Relaxed structures: Pnma Ni2Si(001) on Cmc21 K2S3(010)

6 cells of Ni2Si(001) on 2 of K2S3(010), with [010] along [001]; the film is strained by −0.7% and −1.3% in the plane and +1.0% along its normal. The learned potential PET-MAD placed the film on the substrate, for up to three pairs of terminations. DFT then relaxed up to 6 Å on each side of the interface, with the rest of the substrate held and the rest of the film rigid, and the same atoms of each slab alone.

The interface (32 K, 96 Ni, 48 S and 48 Si atoms), relaxed in r2SCAN+rVV10:
224
Lattice="0 7.3464 0 -14.5444 0 0 0 0 48" pbc="T T F"
S -14.531 2.17 7.292
S -7.259 2.17 7.292
S -12.835 1.093 7.822
S -8.979 1.124 7.803
S -5.562 1.093 7.822
S -1.707 1.124 7.803
K -7.278 5.798 8.102
K -0.006 5.798 8.102
K -10.923 3.394 8.72
K -3.651 3.394 8.72
K -10.904 7.344 10.141
K -3.632 7.344 10.141
K -7.271 2.008 10.344
K 0.001 2.008 10.344
S -8.953 4.847 10.782
S -1.681 4.847 10.782
S -12.87 4.85 10.784
S -5.598 4.85 10.784
S -7.278 6.008 11.247
S -0.005 6.008 11.247
S -10.91 2.368 12.198
S -3.638 2.368 12.198
S -12.572 1.186 12.648
S -9.245 1.186 12.648
S -5.3 1.186 12.648
S -1.973 1.186 12.648
K -10.908 5.715 13.197
K -3.636 5.715 13.197
K -7.272 3.683 13.496
K 0 3.683 13.496
K -7.272 0.01 14.964
K 0 0.01 14.964
K -10.908 2.042 15.263
K -3.636 2.042 15.263
S -12.572 4.859 15.812
S -9.245 4.859 15.812
S -5.3 4.859 15.812
S -1.973 4.859 15.812
S -10.908 6.037 16.263
S -3.636 6.037 16.263
S -7.272 2.363 17.133
S 0 2.363 17.133
S -12.881 1.186 17.584
S -8.936 1.186 17.584
S -5.609 1.186 17.584
S -1.663 1.186 17.584
K -7.272 5.715 18.132
K 0 5.715 18.132
K -10.908 3.683 18.432
K -3.636 3.683 18.432
K -10.908 0.01 19.899
K -3.636 0.01 19.899
K -7.272 2.042 20.199
K 0 2.042 20.199
S -12.881 4.859 20.748
S -8.936 4.859 20.748
S -5.609 4.859 20.748
S -1.663 4.859 20.748
S -7.277 6.049 21.18
S 0.001 6.041 21.21
S -3.627 2.407 21.941
S -10.953 2.348 22.12
S -5.283 1.181 22.329
S -9.273 1.135 22.478
S -1.975 1.281 22.536
S -12.608 1.176 22.627
K -7.249 3.566 23.13
K -3.482 5.705 23.08
K -11.015 5.696 23.303
K -14.461 3.732 23.497
K -7.196 7.121 24.489
K -4.045 2.318 24.921
K -10.731 1.871 25.192
K -0.787 0.222 25.299
S -8.921 4.456 25.443
S -4.404 6.893 25.723
S -1.936 4.458 25.766
S -13.116 5.514 26.18
S -5.216 5.056 26.335
S -9.639 6.303 26.282
Ni -13.078 3.674 27.408
Ni -8.193 3.681 27.401
Ni -3.368 3.709 27.399
Ni -3.315 0.009 27.524
Ni -13.027 7.337 27.468
Ni -8.209 7.337 27.517
Si -2.018 5.491 27.774
Si -7.034 1.841 27.959
Si -2.183 1.89 28.026
Si -6.983 5.517 28.028
Si -11.967 1.854 28.094
Si -11.891 5.496 28.147
Ni -14.446 1.845 28.416
Ni -4.755 1.865 28.415
Ni -14.412 5.527 28.432
Ni -9.64 5.519 28.358
Ni -4.692 5.509 28.429
Ni -9.637 1.832 28.453
Ni -6.381 0.027 29.217
Ni -11.194 3.667 29.249
Ni -6.408 3.658 29.218
Ni -1.515 3.71 29.22
Ni -1.518 7.34 29.174
Ni -11.24 0.028 29.281
Si -13.818 0.026 29.648
Si -13.815 3.672 29.618
Si -8.946 3.667 29.608
Si -4.117 3.655 29.631
Si -8.999 0.02 29.674
Si -4.151 0.026 29.666
Ni -7.75 1.832 30.345
Ni -2.88 1.833 30.325
Ni -7.761 5.524 30.311
Ni -2.897 5.519 30.268
Ni -12.598 1.861 30.382
Ni -12.602 5.512 30.362
Ni -10.176 1.842 30.936
Ni -5.326 1.844 30.902
Ni -0.477 1.841 30.898
Ni -10.166 5.518 30.869
Ni -5.333 5.507 30.872
Ni -0.482 5.524 30.881
Si -6.539 0.001 31.539
Si -1.7 0 31.517
Si -6.548 3.679 31.538
Si -1.692 3.684 31.535
Si -11.394 3.686 31.562
Si -11.392 7.346 31.574
Ni -13.654 0.004 31.945
Ni -3.95 0 31.944
Ni -13.664 3.682 31.936
Ni -8.802 3.684 31.926
Ni -3.949 3.682 31.931
Ni -8.795 -0.001 31.951
Ni -11.988 1.843 32.808
Ni -7.132 1.841 32.795
Ni -2.286 1.841 32.787
Ni -11.985 5.511 32.801
Ni -7.135 5.51 32.789
Ni -2.289 5.514 32.775
Si -14.254 1.841 33.164
Si -9.405 1.841 33.164
Si -4.557 1.841 33.164
Si -14.254 5.514 33.164
Si -9.405 5.514 33.164
Si -4.557 5.514 33.164
Ni -10.607 0 33.832
Ni -5.759 0 33.832
Ni -0.911 0 33.832
Ni -10.607 3.673 33.832
Ni -5.759 3.673 33.832
Ni -0.911 3.673 33.832
Ni -13.033 0.002 34.419
Ni -8.184 0.002 34.419
Ni -3.336 0.002 34.419
Ni -13.033 3.676 34.419
Ni -8.184 3.676 34.419
Ni -3.336 3.676 34.419
Si -11.832 1.843 35.088
Si -6.984 1.843 35.088
Si -2.135 1.843 35.088
Si -11.832 5.516 35.088
Si -6.984 5.516 35.088
Si -2.135 5.516 35.088
Ni -14.402 1.827 35.471
Ni -9.553 1.827 35.471
Ni -4.705 1.827 35.471
Ni -14.402 5.5 35.471
Ni -9.553 5.5 35.471
Ni -4.705 5.5 35.471
Ni -11.184 0 36.307
Ni -6.336 0 36.307
Ni -1.488 0 36.307
Ni -11.184 3.673 36.307
Ni -6.336 3.673 36.307
Ni -1.488 3.673 36.307
Si -13.75 3.668 36.701
Si -8.902 3.668 36.701
Si -4.054 3.668 36.701
Si -13.75 7.341 36.701
Si -8.902 7.341 36.701
Si -4.054 7.341 36.701
Ni -12.544 1.834 37.364
Ni -7.696 1.834 37.364
Ni -2.848 1.834 37.364
Ni -12.544 5.507 37.364
Ni -7.696 5.507 37.364
Ni -2.848 5.507 37.364
Ni -10.114 1.832 37.893
Ni -5.266 1.832 37.893
Ni -0.417 1.832 37.893
Ni -10.114 5.505 37.893
Ni -5.266 5.505 37.893
Ni -0.417 5.505 37.893
Si -11.336 3.67 38.606
Si -6.488 3.67 38.606
Si -1.639 3.67 38.606
Si -11.336 7.343 38.606
Si -6.488 7.343 38.606
Si -1.639 7.343 38.606
Ni -13.574 3.67 39.025
Ni -8.726 3.67 39.025
Ni -3.878 3.67 39.025
Ni -13.574 7.343 39.025
Ni -8.726 7.343 39.025
Ni -3.878 7.343 39.025
Ni -12.004 1.833 39.825
Ni -7.156 1.833 39.825
Ni -2.307 1.833 39.825
Ni -12.004 5.506 39.825
Ni -7.156 5.506 39.825
Ni -2.307 5.506 39.825
Si -14.302 1.834 40.207
Si -9.453 1.834 40.207
Si -4.605 1.834 40.207
Si -14.302 5.507 40.207
Si -9.453 5.507 40.207
Si -4.605 5.507 40.207
Ni -10.613 3.671 40.725
Ni -5.765 3.671 40.725
Ni -0.917 3.671 40.725
Ni -10.613 7.344 40.725
Ni -5.765 7.344 40.725
Ni -0.917 7.344 40.725

The strained slab of Pnma Ni2Si(001) alone (96 Ni and 48 Si atoms), relaxed in r2SCAN+rVV10:
144
Lattice="0 7.3464 0 -14.5444 0 0 0 0 26.88" pbc="T T F"
Ni -13.119 0.008 6.836
Ni -8.271 0.009 6.836
Ni -3.423 0.009 6.836
Ni -13.119 3.681 6.836
Ni -8.271 3.68 6.836
Ni -3.423 3.68 6.836
Si -11.932 1.845 7.301
Si -7.083 1.845 7.3
Si -2.235 1.845 7.3
Si -11.933 5.518 7.301
Si -7.085 5.518 7.301
Si -2.237 5.518 7.301
Ni -14.514 1.845 7.727
Ni -9.667 1.845 7.726
Ni -4.818 1.845 7.727
Ni -14.515 5.518 7.726
Ni -9.666 5.518 7.726
Ni -4.818 5.518 7.726
Ni -11.239 0.008 8.537
Ni -6.391 0.008 8.537
Ni -1.543 0.008 8.537
Ni -11.239 3.681 8.537
Ni -6.391 3.682 8.537
Ni -1.543 3.681 8.537
Si -13.852 0.008 8.946
Si -9.004 0.008 8.946
Si -4.155 0.008 8.946
Si -13.852 3.681 8.946
Si -9.004 3.681 8.946
Si -4.155 3.681 8.946
Ni -12.617 1.845 9.646
Ni -7.769 1.845 9.646
Ni -2.921 1.845 9.646
Ni -12.617 5.518 9.646
Ni -7.769 5.518 9.646
Ni -2.921 5.518 9.646
Ni -10.202 1.845 10.199
Ni -5.354 1.845 10.199
Ni -0.506 1.845 10.199
Ni -10.202 5.518 10.199
Ni -5.354 5.518 10.199
Ni -0.506 5.518 10.199
Si -11.43 0.008 10.849
Si -6.582 0.008 10.849
Si -1.734 0.008 10.849
Si -11.43 3.681 10.849
Si -6.582 3.681 10.849
Si -1.734 3.681 10.849
Ni -13.69 0.008 11.247
Ni -8.842 0.008 11.247
Ni -3.994 0.008 11.247
Ni -13.69 3.682 11.247
Ni -8.842 3.682 11.247
Ni -3.994 3.682 11.247
Ni -12.027 1.844 12.101
Ni -7.179 1.844 12.101
Ni -2.331 1.844 12.101
Ni -12.027 5.517 12.101
Ni -7.179 5.517 12.101
Ni -2.331 5.517 12.101
Si -14.295 1.845 12.475
Si -9.446 1.845 12.475
Si -4.598 1.845 12.475
Si -14.295 5.518 12.475
Si -9.446 5.518 12.475
Si -4.598 5.518 12.475
Ni -10.648 0.004 13.143
Ni -5.8 0.004 13.143
Ni -0.952 0.004 13.143
Ni -10.648 3.677 13.143
Ni -5.8 3.677 13.143
Ni -0.952 3.677 13.143
Ni -13.074 0.006 13.73
Ni -8.225 0.006 13.73
Ni -3.377 0.006 13.73
Ni -13.074 3.679 13.73
Ni -8.225 3.679 13.73
Ni -3.377 3.679 13.73
Si -11.873 1.847 14.399
Si -7.024 1.847 14.399
Si -2.176 1.847 14.399
Si -11.873 5.52 14.399
Si -7.024 5.52 14.399
Si -2.176 5.52 14.399
Ni -14.442 1.831 14.782
Ni -9.594 1.831 14.782
Ni -4.746 1.831 14.782
Ni -14.442 5.504 14.782
Ni -9.594 5.504 14.782
Ni -4.746 5.504 14.782
Ni -11.225 0.004 15.618
Ni -6.377 0.004 15.618
Ni -1.529 0.004 15.618
Ni -11.225 3.677 15.618
Ni -6.377 3.677 15.618
Ni -1.529 3.677 15.618
Si -13.791 3.672 16.011
Si -8.943 3.672 16.011
Si -4.095 3.672 16.011
Si -13.791 7.345 16.011
Si -8.943 7.345 16.011
Si -4.095 7.345 16.011
Ni -12.585 1.838 16.675
Ni -7.737 1.838 16.675
Ni -2.889 1.838 16.675
Ni -12.585 5.511 16.675
Ni -7.737 5.511 16.675
Ni -2.889 5.511 16.675
Ni -10.155 1.836 17.204
Ni -5.306 1.836 17.204
Ni -0.458 1.836 17.204
Ni -10.155 5.509 17.204
Ni -5.306 5.509 17.204
Ni -0.458 5.509 17.204
Si -11.377 0.001 17.916
Si -6.529 0.001 17.916
Si -1.68 0.001 17.916
Si -11.377 3.674 17.916
Si -6.529 3.674 17.916
Si -1.68 3.674 17.916
Ni -13.615 0 18.335
Ni -8.767 0 18.335
Ni -3.919 0 18.335
Ni -13.615 3.673 18.335
Ni -8.767 3.673 18.335
Ni -3.919 3.673 18.335
Ni -12.045 1.837 19.136
Ni -7.197 1.837 19.136
Ni -2.348 1.837 19.136
Ni -12.045 5.51 19.136
Ni -7.197 5.51 19.136
Ni -2.348 5.51 19.136
Si -14.343 1.838 19.518
Si -9.494 1.838 19.518
Si -4.646 1.838 19.518
Si -14.343 5.511 19.518
Si -9.494 5.511 19.518
Si -4.646 5.511 19.518
Ni -10.654 0.002 20.036
Ni -5.806 0.002 20.036
Ni -0.958 0.002 20.036
Ni -10.654 3.675 20.036
Ni -5.806 3.675 20.036
Ni -0.958 3.675 20.036
